Relaxed structures from a DFT study of HCl adsorbed on Rh(111) precovered with 6.0 N per nm²

They can include metastable forms and reference structures, such as a clean host or a free molecule. Learned potentials proposed many of the starting structures, and made any amorphous part.

A slab (ClHN6Rh64), relaxed in rev-vdW-DF2 with the first 32 atoms held:
72
Lattice="10.7803 0 0 -5.3901 9.336 0 0 0 22.5" pbc="T T F"
Rh 0 1.556 6
Rh 2.695 1.556 6
Rh 5.39 1.556 6
Rh 8.085 1.556 6
Rh -1.347 3.89 6
Rh 1.347 3.89 6
Rh 4.043 3.89 6
Rh 6.738 3.89 6
Rh -2.695 6.224 6
Rh 0 6.224 6
Rh 2.695 6.224 6
Rh 5.39 6.224 6
Rh -4.043 8.558 6
Rh -1.348 8.558 6
Rh 1.348 8.558 6
Rh 4.043 8.558 6
Rh 1.347 0.778 8.2
Rh 4.043 0.778 8.2
Rh 6.738 0.778 8.2
Rh 9.433 0.778 8.2
Rh 0 3.112 8.2
Rh 2.695 3.112 8.2
Rh 5.39 3.112 8.2
Rh 8.085 3.112 8.2
Rh -1.347 5.446 8.2
Rh 1.347 5.446 8.2
Rh 4.043 5.446 8.2
Rh 6.738 5.446 8.2
Rh -2.695 7.78 8.2
Rh 0 7.78 8.2
Rh 2.695 7.78 8.2
Rh 5.39 7.78 8.2
Rh 5.392 0.006 10.335
Rh 8.077 0.001 10.324
Rh 1.351 2.342 10.325
Rh 2.696 4.663 10.338
Rh 8.077 4.667 10.327
Rh -4.04 6.998 10.322
Rh -1.345 2.335 10.372
Rh 4.03 2.341 10.382
Rh 6.741 2.318 10.389
Rh 0.007 4.673 10.398
Rh 5.402 4.675 10.386
Rh -1.345 6.995 10.405
Rh 1.338 7.007 10.413
Rh 4.04 7 10.372
Rh -5.39 9.334 10.378
Rh -2.695 9.333 10.375
Rh -0.017 1.544 12.6
Rh 2.675 1.533 12.607
Rh 5.34 1.611 12.631
Rh 8.113 1.563 12.613
Rh -1.344 3.877 12.578
Rh 4.104 3.916 12.634
Rh -0.008 6.222 12.605
Rh 5.375 6.244 12.609
Rh 2.707 6.261 12.597
Rh -4.045 8.57 12.605
Rh -1.376 8.558 12.592
Rh 4.048 8.556 12.602
Rh 6.733 3.832 12.65
Rh 1.354 3.887 12.718
Rh -2.701 6.218 12.694
Rh 1.341 8.565 12.726
N 5.25 0.066 13.715
N 8.194 0.057 13.736
N 1.321 2.212 13.729
N 2.797 4.763 13.71
N 6.637 7.073 13.729
N 8.118 4.543 13.752
H -1.27 5.405 15.131
Cl -0.169 6.13 15.157

A slab (ClHN6Rh64), relaxed in rev-vdW-DF2 with the first 32 atoms held:
72
Lattice="10.7803 0 0 -5.3901 9.336 0 0 0 22.5" pbc="T T F"
Rh 0 1.556 6
Rh 2.695 1.556 6
Rh 5.39 1.556 6
Rh 8.085 1.556 6
Rh -1.347 3.89 6
Rh 1.347 3.89 6
Rh 4.043 3.89 6
Rh 6.738 3.89 6
Rh -2.695 6.224 6
Rh 0 6.224 6
Rh 2.695 6.224 6
Rh 5.39 6.224 6
Rh -4.043 8.558 6
Rh -1.348 8.558 6
Rh 1.348 8.558 6
Rh 4.043 8.558 6
Rh 1.347 0.778 8.2
Rh 4.043 0.778 8.2
Rh 6.738 0.778 8.2
Rh 9.433 0.778 8.2
Rh 0 3.112 8.2
Rh 2.695 3.112 8.2
Rh 5.39 3.112 8.2
Rh 8.085 3.112 8.2
Rh -1.347 5.446 8.2
Rh 1.347 5.446 8.2
Rh 4.043 5.446 8.2
Rh 6.738 5.446 8.2
Rh -2.695 7.78 8.2
Rh 0 7.78 8.2
Rh 2.695 7.78 8.2
Rh 5.39 7.78 8.2
Rh 5.384 0.005 10.325
Rh -1.343 2.339 10.319
Rh 1.341 2.338 10.348
Rh 5.384 4.665 10.346
Rh 4.047 6.994 10.328
Rh 2.694 -0.001 10.364
Rh 8.092 0.005 10.382
Rh 4.043 2.326 10.383
Rh 6.749 2.341 10.377
Rh -0.001 4.67 10.374
Rh 2.711 4.677 10.373
Rh 8.082 4.668 10.364
Rh -1.344 7.005 10.368
Rh 1.338 7.014 10.378
Rh 6.727 6.994 10.37
Rh 5.387 9.324 10.379
Rh 0.023 1.52 12.605
Rh 2.649 1.613 12.639
Rh 5.436 1.577 12.598
Rh 8.1 1.581 12.599
Rh 1.396 3.938 12.632
Rh 6.787 3.906 12.586
Rh -1.316 3.954 12.599
Rh 0.049 6.156 12.629
Rh -2.67 6.258 12.611
Rh 2.649 6.283 12.608
Rh 1.347 8.569 12.587
Rh 4.063 8.596 12.592
Rh 5.366 6.218 12.708
Rh -3.987 8.579 12.658
Rh -1.362 8.585 12.74
Rh 4.059 3.849 12.832
N 5.484 0.075 13.711
N -1.317 2.366 13.651
N 3.921 7.108 13.712
N 2.582 3.08 13.831
N 5.538 4.611 13.775
N -2.724 7.724 13.835
H -1.324 6.916 15.096
Cl -0.169 6.271 15.174

A slab (ClHN6Rh64), relaxed in rev-vdW-DF2 with the first 32 atoms held:
72
Lattice="10.7803 0 0 -5.3901 9.336 0 0 0 22.5" pbc="T T F"
Rh 0 1.556 6
Rh 2.695 1.556 6
Rh 5.39 1.556 6
Rh 8.085 1.556 6
Rh -1.347 3.89 6
Rh 1.347 3.89 6
Rh 4.043 3.89 6
Rh 6.738 3.89 6
Rh -2.695 6.224 6
Rh 0 6.224 6
Rh 2.695 6.224 6
Rh 5.39 6.224 6
Rh -4.043 8.558 6
Rh -1.348 8.558 6
Rh 1.348 8.558 6
Rh 4.043 8.558 6
Rh 1.347 0.778 8.2
Rh 4.043 0.778 8.2
Rh 6.738 0.778 8.2
Rh 9.433 0.778 8.2
Rh 0 3.112 8.2
Rh 2.695 3.112 8.2
Rh 5.39 3.112 8.2
Rh 8.085 3.112 8.2
Rh -1.347 5.446 8.2
Rh 1.347 5.446 8.2
Rh 4.043 5.446 8.2
Rh 6.738 5.446 8.2
Rh -2.695 7.78 8.2
Rh 0 7.78 8.2
Rh 2.695 7.78 8.2
Rh 5.39 7.78 8.2
Rh 6.729 2.348 10.325
Rh 5.385 4.668 10.346
Rh -1.35 7.011 10.315
Rh 1.341 7.004 10.341
Rh 5.386 9.331 10.332
Rh 2.696 0.002 10.379
Rh 8.086 0.005 10.372
Rh 1.354 2.322 10.355
Rh 4.055 2.341 10.376
Rh 9.429 2.337 10.367
Rh -0.009 4.665 10.372
Rh 2.697 4.663 10.364
Rh 8.084 4.666 10.414
Rh -4.035 7.013 10.373
Rh 4.045 6.995 10.378
Rh 0.006 9.333 10.375
Rh 5.41 1.495 12.612
Rh -0.011 1.592 12.59
Rh 2.753 1.58 12.647
Rh 8.12 1.581 12.568
Rh -1.284 3.872 12.606
Rh 1.353 3.909 12.639
Rh 0.015 6.198 12.57
Rh -2.693 6.253 12.576
Rh 2.656 6.278 12.631
Rh 5.435 6.263 12.593
Rh 1.382 8.548 12.643
Rh -4.015 8.595 12.601
Rh -1.327 8.609 12.637
Rh 6.742 3.9 12.703
Rh 4.016 3.942 12.81
Rh 4.044 8.551 12.812
N 0.107 0.1 13.722
N 6.774 2.195 13.698
N -1.321 6.987 13.675
N 2.599 3.077 13.802
N 5.41 4.835 13.771
N 2.609 7.737 13.834
H -1.291 5.385 15.104
Cl -1.304 4.068 15.158

A slab (ClHN6Rh64), relaxed in rev-vdW-DF2 with the first 32 atoms held:
72
Lattice="10.7803 0 0 -5.3901 9.336 0 0 0 22.5" pbc="T T F"
Rh 0 1.556 6
Rh 2.695 1.556 6
Rh 5.39 1.556 6
Rh 8.085 1.556 6
Rh -1.347 3.89 6
Rh 1.347 3.89 6
Rh 4.043 3.89 6
Rh 6.738 3.89 6
Rh -2.695 6.224 6
Rh 0 6.224 6
Rh 2.695 6.224 6
Rh 5.39 6.224 6
Rh -4.043 8.558 6
Rh -1.348 8.558 6
Rh 1.348 8.558 6
Rh 4.043 8.558 6
Rh 1.347 0.778 8.2
Rh 4.043 0.778 8.2
Rh 6.738 0.778 8.2
Rh 9.433 0.778 8.2
Rh 0 3.112 8.2
Rh 2.695 3.112 8.2
Rh 5.39 3.112 8.2
Rh 8.085 3.112 8.2
Rh -1.347 5.446 8.2
Rh 1.347 5.446 8.2
Rh 4.043 5.446 8.2
Rh 6.738 5.446 8.2
Rh -2.695 7.78 8.2
Rh 0 7.78 8.2
Rh 2.695 7.78 8.2
Rh 5.39 7.78 8.2
Rh 2.694 0.001 10.348
Rh 8.091 0.004 10.333
Rh 2.69 4.664 10.327
Rh 8.085 4.665 10.338
Rh -4.037 6.997 10.345
Rh 5.396 0.016 10.362
Rh 1.347 2.338 10.36
Rh 4.037 2.348 10.354
Rh 6.746 2.334 10.375
Rh 9.429 2.324 10.375
Rh -0.005 4.67 10.39
Rh 5.393 4.674 10.369
Rh -1.334 6.994 10.373
Rh 1.348 6.998 10.37
Rh 4.041 7.002 10.366
Rh 5.387 9.333 10.37
Rh 2.716 1.487 12.627
Rh 0.059 1.619 12.637
Rh 8.035 1.562 12.596
Rh 4.077 3.921 12.603
Rh 6.675 3.876 12.613
Rh 2.659 6.233 12.573
Rh -2.675 6.282 12.578
Rh -0.016 6.336 12.607
Rh 5.389 6.279 12.626
Rh 1.339 8.534 12.6
Rh -4.081 8.578 12.639
Rh 5.344 1.601 12.653
Rh -1.35 3.882 12.736
Rh 1.354 3.879 12.72
Rh -1.349 8.566 12.658
Rh 4.058 8.58 12.778
N 7.963 0.061 13.72
N 2.797 4.752 13.702
N 7.971 4.763 13.664
N 4.037 0.774 13.794
N 5.469 7.75 13.82
N 0.002 3.071 13.855
H 0.028 4.845 15.174
Cl 0 6.16 15.172

A slab (ClHN6Rh64), relaxed in rev-vdW-DF2 with the first 32 atoms held:
72
Lattice="10.7803 0 0 -5.3901 9.336 0 0 0 22.5" pbc="T T F"
Rh 0 1.556 6
Rh 2.695 1.556 6
Rh 5.39 1.556 6
Rh 8.085 1.556 6
Rh -1.347 3.89 6
Rh 1.347 3.89 6
Rh 4.043 3.89 6
Rh 6.738 3.89 6
Rh -2.695 6.224 6
Rh 0 6.224 6
Rh 2.695 6.224 6
Rh 5.39 6.224 6
Rh -4.043 8.558 6
Rh -1.348 8.558 6
Rh 1.348 8.558 6
Rh 4.043 8.558 6
Rh 1.347 0.778 8.2
Rh 4.043 0.778 8.2
Rh 6.738 0.778 8.2
Rh 9.433 0.778 8.2
Rh 0 3.112 8.2
Rh 2.695 3.112 8.2
Rh 5.39 3.112 8.2
Rh 8.085 3.112 8.2
Rh -1.347 5.446 8.2
Rh 1.347 5.446 8.2
Rh 4.043 5.446 8.2
Rh 6.738 5.446 8.2
Rh -2.695 7.78 8.2
Rh 0 7.78 8.2
Rh 2.695 7.78 8.2
Rh 5.39 7.78 8.2
Rh 4.043 2.344 10.326
Rh 2.701 4.664 10.329
Rh 8.082 4.67 10.33
Rh 6.736 6.999 10.331
Rh 2.684 9.332 10.33
Rh 5.387 0.005 10.377
Rh 10.775 0.005 10.385
Rh -1.342 2.329 10.385
Rh 1.36 2.34 10.376
Rh 6.741 2.332 10.371
Rh 0.001 4.674 10.359
Rh 5.395 4.67 10.421
Rh -1.364 6.991 10.359
Rh 1.35 6.998 10.383
Rh 4.041 7.002 10.373
Rh -2.688 9.331 10.368
Rh 2.697 1.51 12.603
Rh 0.067 1.6 12.627
Rh 5.404 1.587 12.603
Rh 8.095 1.566 12.594
Rh 6.764 3.845 12.613
Rh -1.292 3.869 12.596
Rh 1.306 3.911 12.604
Rh 2.726 6.233 12.613
Rh -0.019 6.254 12.63
Rh 5.361 6.269 12.607
Rh -1.32 8.527 12.63
Rh -4.041 8.629 12.595
Rh 4.041 8.564 12.593
Rh 4.045 3.897 12.73
Rh -2.729 6.211 12.716
Rh 1.334 8.552 12.82
N 8.189 0.073 13.737
N 4.047 2.2 13.732
N 8.124 4.538 13.711
N 2.569 4.748 13.73
N 6.631 7.115 13.705
N -0.092 7.72 13.831
Cl -0.008 1.57 15.205
H 1.088 2.246 15.398

A slab (N6Rh64), relaxed in rev-vdW-DF2 with the first 32 atoms held:
70
Lattice="10.7803 0 0 -5.3901 9.336 0 0 0 22.5" pbc="T T F"
Rh 0 1.556 6
Rh 2.695 1.556 6
Rh 5.39 1.556 6
Rh 8.085 1.556 6
Rh -1.347 3.89 6
Rh 1.347 3.89 6
Rh 4.043 3.89 6
Rh 6.738 3.89 6
Rh -2.695 6.224 6
Rh 0 6.224 6
Rh 2.695 6.224 6
Rh 5.39 6.224 6
Rh -4.043 8.558 6
Rh -1.348 8.558 6
Rh 1.348 8.558 6
Rh 4.043 8.558 6
Rh 1.347 0.778 8.2
Rh 4.043 0.778 8.2
Rh 6.738 0.778 8.2
Rh 9.433 0.778 8.2
Rh 0 3.112 8.2
Rh 2.695 3.112 8.2
Rh 5.39 3.112 8.2
Rh 8.085 3.112 8.2
Rh -1.347 5.446 8.2
Rh 1.347 5.446 8.2
Rh 4.043 5.446 8.2
Rh 6.738 5.446 8.2
Rh -2.695 7.78 8.2
Rh 0 7.78 8.2
Rh 2.695 7.78 8.2
Rh 5.39 7.78 8.2
Rh 5.381 0.005 10.334
Rh -1.345 2.337 10.32
Rh 1.341 2.335 10.348
Rh 5.385 4.665 10.347
Rh 4.049 6.994 10.328
Rh 8.09 0.005 10.386
Rh 4.044 2.324 10.385
Rh 6.747 2.341 10.378
Rh 0.001 4.662 10.355
Rh 2.713 4.675 10.373
Rh 8.082 4.671 10.37
Rh -1.345 7.007 10.375
Rh 1.344 7.019 10.36
Rh 6.729 6.992 10.373
Rh -2.694 9.333 10.366
Rh 5.386 9.325 10.373
Rh 0.053 6.158 12.534
Rh 0.019 1.528 12.602
Rh 2.644 1.619 12.638
Rh 5.436 1.571 12.602
Rh 8.101 1.583 12.599
Rh 1.384 3.946 12.634
Rh 6.792 3.905 12.585
Rh -1.311 3.97 12.613
Rh -2.653 6.253 12.649
Rh 2.638 6.277 12.613
Rh -4.003 8.591 12.641
Rh 1.347 8.559 12.596
Rh 4.062 8.6 12.587
Rh 5.362 6.218 12.704
Rh 4.057 3.849 12.831
Rh -1.356 8.577 12.812
N 5.503 0.078 13.728
N -1.321 2.371 13.651
N 3.918 7.112 13.703
N 2.578 3.088 13.826
N 5.538 4.609 13.766
N -2.774 7.744 13.815
